Relaxed structures from a DFT study of an adlayer of Cp on W(110)

They can include metastable forms and reference structures, such as a clean host or a free molecule. Learned potentials proposed many of the starting structures, and made any amorphous part.

A slab (C5H5W64), relaxed in rev-vdW-DF2 with the first 32 atoms held:
74
Lattice="10.9878 0 0 -3.6626 10.3594 0 0 0 25" pbc="T T F"
W 0 0 6
W 2.747 0 6
W 5.494 0 6
W 8.241 0 6
W -0.916 2.59 6
W 1.831 2.59 6
W 4.578 2.59 6
W 7.325 2.59 6
W -1.831 5.18 6
W 0.916 5.18 6
W 3.663 5.18 6
W 6.41 5.18 6
W -2.747 7.769 6
W 0 7.769 6
W 2.747 7.769 6
W 5.494 7.769 6
W 0.916 1.295 8.243
W 3.663 1.295 8.243
W 6.41 1.295 8.243
W 9.156 1.295 8.243
W 0 3.885 8.243
W 2.747 3.885 8.243
W 5.494 3.885 8.243
W 8.241 3.885 8.243
W -0.916 6.475 8.243
W 1.831 6.475 8.243
W 4.578 6.475 8.243
W 7.325 6.475 8.243
W -1.831 9.064 8.243
W 0.916 9.064 8.243
W 3.663 9.064 8.243
W 6.41 9.064 8.243
W 2.729 0.015 10.497
W 5.486 0.003 10.492
W 1.816 2.6 10.505
W 4.577 2.591 10.475
W 7.324 2.584 10.488
W 10.065 2.579 10.487
W -1.817 5.168 10.505
W 0.924 5.191 10.474
W 3.673 5.179 10.491
W 6.429 5.168 10.497
W -2.746 7.769 10.475
W -0.004 7.779 10.491
W 2.746 7.768 10.495
W 5.499 7.763 10.492
W 4.565 10.341 10.454
W 7.32 10.356 10.488
W 6.378 1.295 12.635
W 2.8 3.909 12.629
W -0.91 6.533 12.629
W 1.846 6.495 12.644
W 6.42 9.034 12.635
W 3.668 9.072 12.641
W 3.659 1.311 12.653
W 9.147 1.282 12.662
W 5.515 3.874 12.658
W 4.584 6.478 12.663
W 7.341 6.477 12.653
W -1.848 9.081 12.658
W 0.917 9.071 12.663
W 0.879 1.298 12.75
W 0.038 3.937 12.758
W 8.256 3.851 12.751
C 10.26 1.545 14.682
C 9.023 2.421 14.682
C 0.436 2.472 14.774
C 9.511 3.826 14.774
C -0.036 3.833 14.971
H 1.388 2.167 15.221
H 8.907 4.622 15.222
H 10.245 0.653 15.314
H 8.188 2.11 15.315
H 0.504 4.596 15.528

A slab (C5H5W64), relaxed in rev-vdW-DF2 with the first 32 atoms held:
74
Lattice="10.9878 0 0 -3.6626 10.3594 0 0 0 25" pbc="T T F"
W 0 0 6
W 2.747 0 6
W 5.494 0 6
W 8.241 0 6
W -0.916 2.59 6
W 1.831 2.59 6
W 4.578 2.59 6
W 7.325 2.59 6
W -1.831 5.18 6
W 0.916 5.18 6
W 3.663 5.18 6
W 6.41 5.18 6
W -2.747 7.769 6
W 0 7.769 6
W 2.747 7.769 6
W 5.494 7.769 6
W 0.916 1.295 8.243
W 3.663 1.295 8.243
W 6.41 1.295 8.243
W 9.156 1.295 8.243
W 0 3.885 8.243
W 2.747 3.885 8.243
W 5.494 3.885 8.243
W 8.241 3.885 8.243
W -0.916 6.475 8.243
W 1.831 6.475 8.243
W 4.578 6.475 8.243
W 7.325 6.475 8.243
W -1.831 9.064 8.243
W 0.916 9.064 8.243
W 3.663 9.064 8.243
W 6.41 9.064 8.243
W 8.233 0.008 10.507
W -0.904 2.582 10.496
W 1.84 2.584 10.492
W 4.586 2.577 10.492
W 7.341 2.604 10.46
W -1.826 5.183 10.494
W 0.917 5.17 10.494
W 3.668 5.175 10.481
W 6.406 5.184 10.482
W -0.015 7.764 10.475
W 2.734 7.758 10.473
W 5.476 7.783 10.502
W 8.236 7.772 10.488
W 1.837 10.337 10.488
W -3.659 10.358 10.493
W -0.912 10.355 10.492
W 8.254 3.909 12.623
W 1.842 6.437 12.628
W 0.935 1.285 12.665
W 3.664 1.289 12.682
W 9.176 1.285 12.674
W 6.437 1.376 12.699
W 0.005 3.873 12.664
W 2.766 3.863 12.66
W 5.497 3.908 12.651
W -0.905 6.485 12.652
W 4.572 6.46 12.66
W 7.327 6.479 12.658
W 6.437 9.046 12.661
W -1.821 9.059 12.656
W 0.936 9.061 12.685
W 3.66 9.002 12.811
C 5.157 0.413 14.563
C 7.503 0.605 14.72
C 2.088 9.357 14.652
C 6.261 1.362 14.848
C 3.563 9.508 14.889
H 4.193 0.626 15.061
H 8.452 1.021 15.1
H 1.591 8.595 15.264
H 6.136 2.261 15.451
H 4.053 8.941 15.683

A slab (C5H5W64), relaxed in rev-vdW-DF2 with the first 32 atoms held:
74
Lattice="10.9878 0 0 -3.6626 10.3594 0 0 0 25" pbc="T T F"
W 0 0 6
W 2.747 0 6
W 5.494 0 6
W 8.241 0 6
W -0.916 2.59 6
W 1.831 2.59 6
W 4.578 2.59 6
W 7.325 2.59 6
W -1.831 5.18 6
W 0.916 5.18 6
W 3.663 5.18 6
W 6.41 5.18 6
W -2.747 7.769 6
W 0 7.769 6
W 2.747 7.769 6
W 5.494 7.769 6
W 0.916 1.295 8.243
W 3.663 1.295 8.243
W 6.41 1.295 8.243
W 9.156 1.295 8.243
W 0 3.885 8.243
W 2.747 3.885 8.243
W 5.494 3.885 8.243
W 8.241 3.885 8.243
W -0.916 6.475 8.243
W 1.831 6.475 8.243
W 4.578 6.475 8.243
W 7.325 6.475 8.243
W -1.831 9.064 8.243
W 0.916 9.064 8.243
W 3.663 9.064 8.243
W 6.41 9.064 8.243
W 5.483 0.004 10.495
W 8.23 0.008 10.492
W 10.986 0 10.49
W -0.91 2.587 10.477
W 1.845 2.578 10.497
W 4.586 2.585 10.477
W 7.318 2.598 10.494
W -1.827 5.177 10.492
W 0.918 5.178 10.479
W 3.678 5.17 10.497
W 6.417 5.187 10.473
W -2.746 7.769 10.498
W 0.004 7.767 10.492
W 2.751 7.766 10.477
W 5.493 7.771 10.49
W -0.92 10.35 10.474
W 0.903 1.284 12.647
W 8.271 3.897 12.629
W 4.584 6.49 12.647
W 7.327 6.476 12.649
W 0.915 9.031 12.629
W -1.831 9.062 12.649
W 6.42 1.287 12.727
W 9.166 1.297 12.65
W 0.009 3.874 12.652
W 2.708 3.911 12.658
W -0.911 6.471 12.661
W 1.844 6.47 12.652
W 3.664 9.055 12.65
W 6.414 9.061 12.665
W 3.655 1.281 12.768
W 5.506 3.897 12.767
C 3.813 3.124 14.632
C 5.187 1.253 14.827
C 6.039 2.462 14.825
C 3.777 1.663 14.891
H 2.938 3.74 14.941
C 5.177 3.652 14.888
H 5.521 0.321 15.284
H 7.027 2.462 15.285
H 3.065 1.198 15.575
H 5.374 4.476 15.575

A slab (C5H5W64), relaxed in rev-vdW-DF2 with the first 32 atoms held:
74
Lattice="10.9878 0 0 -3.6626 10.3594 0 0 0 25" pbc="T T F"
W 0 0 6
W 2.747 0 6
W 5.494 0 6
W 8.241 0 6
W -0.916 2.59 6
W 1.831 2.59 6
W 4.578 2.59 6
W 7.325 2.59 6
W -1.831 5.18 6
W 0.916 5.18 6
W 3.663 5.18 6
W 6.41 5.18 6
W -2.747 7.769 6
W 0 7.769 6
W 2.747 7.769 6
W 5.494 7.769 6
W 0.916 1.295 8.243
W 3.663 1.295 8.243
W 6.41 1.295 8.243
W 9.156 1.295 8.243
W 0 3.885 8.243
W 2.747 3.885 8.243
W 5.494 3.885 8.243
W 8.241 3.885 8.243
W -0.916 6.475 8.243
W 1.831 6.475 8.243
W 4.578 6.475 8.243
W 7.325 6.475 8.243
W -1.831 9.064 8.243
W 0.916 9.064 8.243
W 3.663 9.064 8.243
W 6.41 9.064 8.243
W 10.054 2.567 10.447
W 2.763 7.795 10.447
W 2.748 0 10.485
W 5.489 0.01 10.487
W 8.242 -0.001 10.49
W 1.822 2.588 10.49
W 4.553 2.608 10.509
W 7.314 2.591 10.487
W -1.826 5.179 10.497
W 0.925 5.173 10.495
W 3.662 5.189 10.489
W 6.41 5.179 10.484
W -2.723 7.753 10.509
W 0.003 7.765 10.497
W 5.508 7.766 10.497
W -3.654 10.347 10.497
W 0.93 1.262 12.644
W 9.154 1.289 12.629
W -0.032 3.85 12.633
W 8.209 3.878 12.637
W 1.854 6.516 12.633
W 4.614 6.472 12.644
W 0.912 9.096 12.637
W 3.668 9.068 12.629
W 3.655 1.298 12.666
W 6.405 1.298 12.658
W 5.489 3.891 12.666
W 7.358 6.459 12.668
W -1.805 9.039 12.668
W 6.414 9.061 12.666
W -0.85 6.428 12.799
W 2.732 3.895 12.869
C 0.891 3.757 14.736
C -0.04 4.943 14.687
C 2.252 5.668 14.734
C 0.826 6.16 14.688
C 2.277 4.21 14.971
H 0.553 2.84 15.227
H 3.008 6.288 15.226
H -0.92 4.912 15.335
H 0.569 7.001 15.337
H 2.896 3.771 15.756

A slab (C10H10W64), relaxed in rev-vdW-DF2 with the first 32 atoms held:
84
Lattice="10.9878 0 0 -3.6626 10.3594 0 0 0 25" pbc="T T F"
W 0 0 6
W 2.747 0 6
W 5.494 0 6
W 8.241 0 6
W -0.916 2.59 6
W 1.831 2.59 6
W 4.578 2.59 6
W 7.325 2.59 6
W -1.831 5.18 6
W 0.916 5.18 6
W 3.663 5.18 6
W 6.41 5.18 6
W -2.747 7.769 6
W 0 7.769 6
W 2.747 7.769 6
W 5.494 7.769 6
W 0.916 1.295 8.243
W 3.663 1.295 8.243
W 6.41 1.295 8.243
W 9.156 1.295 8.243
W 0 3.885 8.243
W 2.747 3.885 8.243
W 5.494 3.885 8.243
W 8.241 3.885 8.243
W -0.916 6.475 8.243
W 1.831 6.475 8.243
W 4.578 6.475 8.243
W 7.325 6.475 8.243
W -1.831 9.064 8.243
W 0.916 9.064 8.243
W 3.663 9.064 8.243
W 6.41 9.064 8.243
W 4.564 10.346 10.45
W 2.732 0.008 10.503
W 5.49 -0.001 10.481
W 1.799 2.596 10.494
W 4.562 2.586 10.462
W 7.303 2.599 10.498
W 10.056 2.578 10.482
W -1.81 5.17 10.506
W 0.928 5.182 10.48
W 3.68 5.16 10.487
W 6.421 5.175 10.518
W -2.733 7.761 10.481
W 0.006 7.77 10.499
W 2.755 7.758 10.497
W 5.516 7.778 10.463
W 7.322 10.356 10.49
W 3.664 1.272 12.622
W 6.376 1.276 12.63
W -0.896 6.521 12.639
W 3.669 9.094 12.637
W 6.43 9.063 12.603
W 0.893 1.299 12.744
W 9.145 1.279 12.667
W 8.288 3.832 12.75
W 2.818 3.914 12.658
W 1.851 6.498 12.664
W 7.36 6.474 12.668
W 4.611 6.556 12.71
W -1.838 9.066 12.665
W 0.937 9.052 12.671
W 5.513 3.817 12.821
W 0.056 3.925 12.76
C 3.947 4.188 14.645
C 3.366 5.612 14.559
C 10.221 1.538 14.691
C 9.005 2.442 14.686
C 5.708 5.792 14.701
C 0.421 2.435 14.761
C 9.527 3.838 14.764
C 5.428 4.332 14.891
C 4.468 6.554 14.857
C -0.013 3.817 14.956
H 2.392 5.845 15.031
H 6.659 6.215 15.074
H 1.357 2.104 15.225
H 8.95 4.645 15.227
H 10.191 0.651 15.329
H 8.162 2.15 15.319
H 3.457 3.435 15.278
H 4.35 7.448 15.469
H 0.522 4.539 15.572
H 5.889 3.793 15.724

A slab (C10H10W64), relaxed in rev-vdW-DF2 with the first 32 atoms held:
84
Lattice="10.9878 0 0 -3.6626 10.3594 0 0 0 25" pbc="T T F"
W 0 0 6
W 2.747 0 6
W 5.494 0 6
W 8.241 0 6
W -0.916 2.59 6
W 1.831 2.59 6
W 4.578 2.59 6
W 7.325 2.59 6
W -1.831 5.18 6
W 0.916 5.18 6
W 3.663 5.18 6
W 6.41 5.18 6
W -2.747 7.769 6
W 0 7.769 6
W 2.747 7.769 6
W 5.494 7.769 6
W 0.916 1.295 8.243
W 3.663 1.295 8.243
W 6.41 1.295 8.243
W 9.156 1.295 8.243
W 0 3.885 8.243
W 2.747 3.885 8.243
W 5.494 3.885 8.243
W 8.241 3.885 8.243
W -0.916 6.475 8.243
W 1.831 6.475 8.243
W 4.578 6.475 8.243
W 7.325 6.475 8.243
W -1.831 9.064 8.243
W 0.916 9.064 8.243
W 3.663 9.064 8.243
W 6.41 9.064 8.243
W 5.508 0.002 10.473
W 1.821 2.593 10.476
W 4.564 2.587 10.473
W 7.308 2.598 10.511
W 10.055 2.596 10.502
W 0.907 5.178 10.474
W 3.658 5.184 10.513
W 6.407 5.191 10.486
W 9.141 5.17 10.46
W -2.731 7.78 10.461
W 0.002 7.758 10.486
W 2.752 7.765 10.512
W 5.502 7.772 10.474
W -3.646 10.353 10.501
W -0.898 10.352 10.51
W 4.589 10.356 10.476
W 3.649 1.33 12.616
W 6.424 1.26 12.617
W -0.02 3.867 12.636
W 2.669 3.873 12.627
W -0.889 6.49 12.639
W 7.298 6.46 12.639
W 3.741 9.076 12.627
W 6.43 9.082 12.637
W 0.925 1.294 12.661
W 9.146 1.294 12.661
W 8.222 3.918 12.743
W 1.79 6.463 12.748
W 4.62 6.486 12.748
W -1.813 9.031 12.742
W 5.437 3.825 12.76
W 0.972 9.125 12.759
C 7.446 5.304 14.654
C 6.215 6.206 14.663
C 0.196 6.744 14.665
C -1.035 7.645 14.656
C 6.936 3.91 14.763
C 5.04 5.29 14.763
C 1.371 7.659 14.764
C -0.525 9.04 14.764
C 5.498 3.922 14.969
C 0.912 9.027 14.97
H 7.537 3.108 15.203
H 4.096 5.598 15.225
H 2.315 7.352 15.225
H -1.125 9.843 15.203
H 8.273 5.596 15.309
H 0.162 5.864 15.315
H 6.25 7.086 15.313
H -1.862 7.355 15.311
H 4.951 3.172 15.535
H 1.46 9.778 15.533

A slab (C10H10W64), relaxed in rev-vdW-DF2 with the first 32 atoms held:
84
Lattice="10.9878 0 0 -3.6626 10.3594 0 0 0 25" pbc="T T F"
W 0 0 6
W 2.747 0 6
W 5.494 0 6
W 8.241 0 6
W -0.916 2.59 6
W 1.831 2.59 6
W 4.578 2.59 6
W 7.325 2.59 6
W -1.831 5.18 6
W 0.916 5.18 6
W 3.663 5.18 6
W 6.41 5.18 6
W -2.747 7.769 6
W 0 7.769 6
W 2.747 7.769 6
W 5.494 7.769 6
W 0.916 1.295 8.243
W 3.663 1.295 8.243
W 6.41 1.295 8.243
W 9.156 1.295 8.243
W 0 3.885 8.243
W 2.747 3.885 8.243
W 5.494 3.885 8.243
W 8.241 3.885 8.243
W -0.916 6.475 8.243
W 1.831 6.475 8.243
W 4.578 6.475 8.243
W 7.325 6.475 8.243
W -1.831 9.064 8.243
W 0.916 9.064 8.243
W 3.663 9.064 8.243
W 6.41 9.064 8.243
W 10.067 2.583 10.444
W 2.742 7.762 10.444
W 2.747 0 10.463
W 5.489 0.001 10.488
W 10.977 0.007 10.509
W 1.834 2.586 10.488
W 4.58 2.593 10.501
W 7.335 2.582 10.509
W 0.905 5.165 10.483
W 3.652 5.186 10.509
W 6.409 5.18 10.463
W 9.152 5.181 10.488
W -2.745 7.772 10.501
W 0.01 7.762 10.509
W 5.496 7.766 10.488
W 4.568 10.345 10.483
W 0.977 1.287 12.612
W 5.502 3.897 12.647
W 8.213 3.941 12.612
W 4.64 6.467 12.612
W -1.823 9.077 12.647
W 0.887 9.12 12.612
W 3.671 1.308 12.658
W 9.194 1.35 12.74
W 0.011 3.901 12.65
W 1.869 6.529 12.74
W 7.334 6.488 12.658
W 3.674 9.081 12.65
W 6.427 1.26 12.762
W 2.707 3.891 12.763
W -0.898 6.439 12.762
W 6.369 9.071 12.763
C 1.116 4.147 14.684
C -0.125 5.02 14.684
C 4.778 9.327 14.684
C 3.538 10.2 14.684
C 7.684 1.25 14.766
C 2.279 5.078 14.766
C 0.359 6.429 14.766
C 5.942 10.258 14.767
C 9.132 1.266 14.949
C 1.807 6.446 14.949
H 7.082 2.04 15.226
H 3.226 4.778 15.227
H -0.243 7.22 15.226
H 6.889 9.958 15.227
H 1.107 3.263 15.33
H -0.954 4.714 15.33
H 4.769 8.443 15.33
H 2.709 9.894 15.33
H 9.66 2.017 15.535
H 2.335 7.197 15.535

A slab (C10H10W64), relaxed in rev-vdW-DF2 with the first 32 atoms held:
84
Lattice="10.9878 0 0 -3.6626 10.3594 0 0 0 25" pbc="T T F"
W 0 0 6
W 2.747 0 6
W 5.494 0 6
W 8.241 0 6
W -0.916 2.59 6
W 1.831 2.59 6
W 4.578 2.59 6
W 7.325 2.59 6
W -1.831 5.18 6
W 0.916 5.18 6
W 3.663 5.18 6
W 6.41 5.18 6
W -2.747 7.769 6
W 0 7.769 6
W 2.747 7.769 6
W 5.494 7.769 6
W 0.916 1.295 8.243
W 3.663 1.295 8.243
W 6.41 1.295 8.243
W 9.156 1.295 8.243
W 0 3.885 8.243
W 2.747 3.885 8.243
W 5.494 3.885 8.243
W 8.241 3.885 8.243
W -0.916 6.475 8.243
W 1.831 6.475 8.243
W 4.578 6.475 8.243
W 7.325 6.475 8.243
W -1.831 9.064 8.243
W 0.916 9.064 8.243
W 3.663 9.064 8.243
W 6.41 9.064 8.243
W 0.011 0.004 10.49
W 2.765 0.011 10.461
W -0.906 2.581 10.48
W 1.835 2.59 10.497
W 4.587 2.579 10.498
W 7.347 2.595 10.462
W 0.898 5.183 10.504
W 3.657 5.176 10.481
W 6.399 5.175 10.469
W 9.144 5.191 10.51
W -2.745 7.784 10.486
W -0.011 7.77 10.471
W 2.736 7.761 10.462
W 5.49 7.774 10.519
W 1.847 10.336 10.488
W 4.589 10.351 10.52
W 0.921 1.308 12.642
W 5.482 3.883 12.639
W 8.248 3.856 12.6
W 1.822 6.446 12.627
W 4.522 6.431 12.631
W 3.658 1.288 12.663
W 9.191 1.273 12.679
W 6.438 1.37 12.711
W -0.008 3.869 12.66
W 2.761 3.864 12.669
W -0.915 6.511 12.744
W -1.81 9.062 12.658
W 0.968 9.079 12.656
W 7.285 6.417 12.759
W 3.669 8.982 12.822
W 6.475 9.044 12.76
C 5.165 0.397 14.546
C 2.094 9.335 14.638
C 7.511 0.585 14.699
C -1.671 7.916 14.674
C -2.91 8.8 14.675
C 6.266 1.345 14.848
C -2.167 6.513 14.778
C 6.91 7.874 14.77
C 3.571 9.484 14.891
H 4.195 0.62 15.032
C 7.384 6.513 14.977
H 8.46 1.004 15.083
H -1.563 5.715 15.219
H 5.96 8.177 15.22
H -0.848 8.22 15.328
H 1.603 8.575 15.261
H -2.888 9.683 15.32
H 6.14 2.221 15.485
H 6.839 5.753 15.532
H 4.018 8.956 15.74

A slab (C15H15W64), relaxed in rev-vdW-DF2 with the first 32 atoms held:
94
Lattice="10.9878 0 0 -3.6626 10.3594 0 0 0 25" pbc="T T F"
W 0 0 6
W 2.747 0 6
W 5.494 0 6
W 8.241 0 6
W -0.916 2.59 6
W 1.831 2.59 6
W 4.578 2.59 6
W 7.325 2.59 6
W -1.831 5.18 6
W 0.916 5.18 6
W 3.663 5.18 6
W 6.41 5.18 6
W -2.747 7.769 6
W 0 7.769 6
W 2.747 7.769 6
W 5.494 7.769 6
W 0.916 1.295 8.243
W 3.663 1.295 8.243
W 6.41 1.295 8.243
W 9.156 1.295 8.243
W 0 3.885 8.243
W 2.747 3.885 8.243
W 5.494 3.885 8.243
W 8.241 3.885 8.243
W -0.916 6.475 8.243
W 1.831 6.475 8.243
W 4.578 6.475 8.243
W 7.325 6.475 8.243
W -1.831 9.064 8.243
W 0.916 9.064 8.243
W 3.663 9.064 8.243
W 6.41 9.064 8.243
W 5.495 0.009 10.485
W 8.219 0.001 10.455
W 1.823 2.579 10.509
W 4.571 2.589 10.475
W 7.316 2.616 10.476
W 10.066 2.579 10.482
W -1.801 5.172 10.505
W 0.938 5.168 10.479
W 3.682 5.157 10.479
W 6.423 5.19 10.501
W -2.743 7.766 10.479
W 0.001 7.755 10.481
W 2.74 7.767 10.511
W 5.49 7.792 10.478
W -0.921 10.35 10.508
W 7.316 10.357 10.475
W 9.172 1.303 12.641
W 1.854 6.433 12.627
W -0.914 6.484 12.622
W -1.902 9.041 12.627
W 6.397 9.081 12.612
W 3.672 1.246 12.703
W 0.901 1.28 12.735
W 6.376 1.273 12.651
W 8.297 3.835 12.74
W 2.846 3.907 12.678
W 7.355 6.469 12.658
W 4.599 6.557 12.724
W 3.656 9.127 12.732
W 0.072 3.91 12.769
W 5.56 3.875 12.772
W 0.874 8.982 12.751
C 6.496 0.093 14.643
C 5.247 0.972 14.647
C 3.394 5.502 14.594
C 5.748 5.693 14.62
C 4.087 0.039 14.743
C 10.169 1.54 14.685
C 0.4 2.402 14.748
C 8.987 2.49 14.668
C 3.995 4.09 14.661
C 2.333 9.048 14.743
C 9.554 3.865 14.757
C 4.508 6.46 14.84
C 5.482 4.239 14.862
C 0.013 3.8 14.958
H 6.707 6.121 14.981
C 0.9 9.046 14.967
H 2.448 5.712 15.119
H 3.127 0.335 15.178
H 1.324 2.049 15.224
H 8.999 4.691 15.211
H 2.934 8.259 15.194
H 7.299 0.395 15.326
H 10.106 0.666 15.343
H 5.269 1.826 15.331
H 8.133 2.232 15.304
H 3.514 3.329 15.29
H 0.355 8.279 15.512
H 0.563 4.493 15.594
H 4.456 7.263 15.579
H 5.981 3.727 15.692

A slab (C15H15W64), relaxed in rev-vdW-DF2 with the first 32 atoms held:
94
Lattice="10.9878 0 0 -3.6626 10.3594 0 0 0 25" pbc="T T F"
W 0 0 6
W 2.747 0 6
W 5.494 0 6
W 8.241 0 6
W -0.916 2.59 6
W 1.831 2.59 6
W 4.578 2.59 6
W 7.325 2.59 6
W -1.831 5.18 6
W 0.916 5.18 6
W 3.663 5.18 6
W 6.41 5.18 6
W -2.747 7.769 6
W 0 7.769 6
W 2.747 7.769 6
W 5.494 7.769 6
W 0.916 1.295 8.243
W 3.663 1.295 8.243
W 6.41 1.295 8.243
W 9.156 1.295 8.243
W 0 3.885 8.243
W 2.747 3.885 8.243
W 5.494 3.885 8.243
W 8.241 3.885 8.243
W -0.916 6.475 8.243
W 1.831 6.475 8.243
W 4.578 6.475 8.243
W 7.325 6.475 8.243
W -1.831 9.064 8.243
W 0.916 9.064 8.243
W 3.663 9.064 8.243
W 6.41 9.064 8.243
W 2.74 0 10.497
W 8.213 -0.001 10.464
W 1.811 2.596 10.496
W 4.582 2.589 10.497
W 7.316 2.596 10.483
W 10.063 2.578 10.487
W -1.804 5.164 10.499
W 0.951 5.171 10.489
W 3.689 5.174 10.464
W 6.428 5.186 10.491
W -2.744 7.769 10.48
W -0.001 7.762 10.472
W 2.751 7.765 10.502
W 5.491 7.787 10.483
W 1.833 10.351 10.462
W 7.318 10.355 10.48
W 3.6 1.302 12.61
W 9.167 1.307 12.634
W -0.898 6.505 12.618
W 1.811 6.484 12.612
W 7.379 6.489 12.617
W -1.858 9.065 12.645
W 6.427 9.058 12.621
W 0.891 1.286 12.741
W 6.385 1.282 12.74
W 5.559 3.903 12.714
W 8.285 3.865 12.741
W 3.672 9.081 12.717
W 0.05 3.911 12.764
W 2.812 3.902 12.77
W 4.6 6.508 12.758
W 0.906 9.047 12.763
C 4.698 0.533 14.585
C 2.989 5.708 14.581
C 10.203 1.536 14.678
C 8.995 2.445 14.668
C 6.067 1.063 14.844
C 0.399 2.436 14.752
C 9.511 3.835 14.754
C 4.497 3.945 14.786
C 5.259 5.215 14.785
C 2.392 9.019 14.802
C 3.261 10.216 14.77
H 3.817 1.145 14.888
C 3.053 4.243 14.87
H 2.065 6.243 14.894
C 4.315 6.335 14.868
C 0.987 9.44 14.881
C -0.034 3.818 14.952
H 1.343 2.102 15.194
H 8.926 4.646 15.2
H 6.249 5.293 15.238
H 10.17 0.658 15.332
H 8.154 2.16 15.3
H 4.883 3.07 15.304
H 2.718 8.112 15.302
H 4.233 10.213 15.267
H 6.255 1.813 15.618
H 0.494 4.554 15.555
H 4.467 7.145 15.583
H 0.277 8.991 15.577
H 2.457 3.803 15.675

A slab (C15H15W64), relaxed in rev-vdW-DF2 with the first 32 atoms held:
94
Lattice="10.9878 0 0 -3.6626 10.3594 0 0 0 25" pbc="T T F"
W 0 0 6
W 2.747 0 6
W 5.494 0 6
W 8.241 0 6
W -0.916 2.59 6
W 1.831 2.59 6
W 4.578 2.59 6
W 7.325 2.59 6
W -1.831 5.18 6
W 0.916 5.18 6
W 3.663 5.18 6
W 6.41 5.18 6
W -2.747 7.769 6
W 0 7.769 6
W 2.747 7.769 6
W 5.494 7.769 6
W 0.916 1.295 8.243
W 3.663 1.295 8.243
W 6.41 1.295 8.243
W 9.156 1.295 8.243
W 0 3.885 8.243
W 2.747 3.885 8.243
W 5.494 3.885 8.243
W 8.241 3.885 8.243
W -0.916 6.475 8.243
W 1.831 6.475 8.243
W 4.578 6.475 8.243
W 7.325 6.475 8.243
W -1.831 9.064 8.243
W 0.916 9.064 8.243
W 3.663 9.064 8.243
W 6.41 9.064 8.243
W 8.21 0 10.466
W 1.805 2.598 10.489
W 4.584 2.574 10.476
W 7.309 2.602 10.5
W 10.062 2.578 10.488
W -1.803 5.17 10.511
W 0.936 5.178 10.483
W 3.688 5.155 10.482
W 6.426 5.182 10.509
W -2.736 7.764 10.479
W 0.004 7.757 10.479
W 2.746 7.757 10.501
W 5.5 7.789 10.473
W 1.834 10.346 10.466
W -0.923 10.353 10.496
W 7.32 10.355 10.477
W 3.621 1.29 12.598
W 9.173 1.307 12.641
W -0.896 6.504 12.626
W 1.851 6.465 12.631
W -1.861 9.056 12.643
W 6.432 9.074 12.601
W 0.902 1.286 12.739
W 2.847 3.914 12.668
W 7.367 6.467 12.664
W 4.608 6.551 12.72
W 3.673 9.084 12.721
W 6.384 1.271 12.763
W 5.558 3.848 12.801
W 8.315 3.845 12.757
W 0.079 3.922 12.77
W 0.901 9.032 12.754
C 4.681 0.509 14.595
C 3.405 5.541 14.578
C 5.753 5.733 14.635
C 10.254 1.531 14.671
C 9.05 2.453 14.677
C 4.003 4.124 14.655
C 0.463 2.421 14.75
C 9.584 3.84 14.764
C 4.512 6.498 14.843
C 2.313 8.951 14.807
C 3.223 10.124 14.784
C 6.063 0.999 14.862
H 3.818 1.143 14.898
C 5.487 4.278 14.873
C 0.93 9.418 14.88
C 0.043 3.807 14.961
H 6.712 6.16 14.995
H 2.446 5.747 15.081
H 1.395 2.082 15.215
H 9.011 4.653 15.22
H 10.215 0.65 15.321
H 8.217 2.172 15.326
H 3.522 3.374 15.297
H 2.596 8.014 15.28
H 4.191 10.095 15.293
H 4.442 7.327 15.548
H 0.185 8.972 15.54
H 6.252 1.745 15.639
H 0.583 4.517 15.587
H 5.971 3.767 15.711

A slab (C15H15W64), relaxed in rev-vdW-DF2 with the first 32 atoms held:
94
Lattice="10.9878 0 0 -3.6626 10.3594 0 0 0 25" pbc="T T F"
W 0 0 6
W 2.747 0 6
W 5.494 0 6
W 8.241 0 6
W -0.916 2.59 6
W 1.831 2.59 6
W 4.578 2.59 6
W 7.325 2.59 6
W -1.831 5.18 6
W 0.916 5.18 6
W 3.663 5.18 6
W 6.41 5.18 6
W -2.747 7.769 6
W 0 7.769 6
W 2.747 7.769 6
W 5.494 7.769 6
W 0.916 1.295 8.243
W 3.663 1.295 8.243
W 6.41 1.295 8.243
W 9.156 1.295 8.243
W 0 3.885 8.243
W 2.747 3.885 8.243
W 5.494 3.885 8.243
W 8.241 3.885 8.243
W -0.916 6.475 8.243
W 1.831 6.475 8.243
W 4.578 6.475 8.243
W 7.325 6.475 8.243
W -1.831 9.064 8.243
W 0.916 9.064 8.243
W 3.663 9.064 8.243
W 6.41 9.064 8.243
W 4.571 10.349 10.441
W 2.743 0.005 10.52
W 5.495 0.015 10.46
W 1.801 2.606 10.498
W 4.55 2.591 10.471
W 7.303 2.599 10.493
W 10.06 2.572 10.476
W -1.806 5.157 10.498
W 0.92 5.185 10.49
W 3.671 5.166 10.503
W 6.415 5.177 10.521
W -2.735 7.743 10.471
W -0.015 7.773 10.502
W 2.744 7.765 10.498
W 5.508 7.775 10.46
W -3.646 10.341 10.493
W 3.652 1.287 12.633
W 6.405 1.291 12.604
W 7.322 6.462 12.633
W 3.691 9.104 12.628
W 6.408 9.059 12.604
W 0.867 1.33 12.735
W 9.146 1.279 12.664
W 8.29 3.85 12.735
W 2.806 3.937 12.69
W -0.885 6.547 12.69
W 1.842 6.489 12.664
W 4.589 6.568 12.732
W 1 9.105 12.732
W 5.512 3.811 12.81
W 0.033 3.933 12.778
W -1.906 9.057 12.811
C 3.363 5.479 14.632
C 0.383 7.583 14.63
C 10.234 1.506 14.708
C 9.004 2.37 14.71
C 3.999 4.086 14.667
C 5.706 5.743 14.687
C -1.144 7.716 14.665
C -0.156 9.88 14.684
C 0.415 2.433 14.751
C 9.479 3.784 14.753
C -0.05 3.817 14.948
C 5.481 4.274 14.886
C 4.443 6.466 14.876
C 0.95 8.932 14.874
C -1.464 9.174 14.887
H 3.613 0.559 15.05
H 6.649 6.191 15.052
H 1.356 2.135 15.228
H 8.879 4.567 15.23
H 2.435 5.636 15.194
H 0.838 6.764 15.198
H 10.231 0.609 15.332
H 8.161 2.061 15.335
H 3.542 3.305 15.288
H -1.726 7.023 15.287
H 4.317 7.328 15.532
H 1.8 9.104 15.535
H 0.438 4.511 15.636
H 5.975 3.754 15.713
H -2.115 9.463 15.718
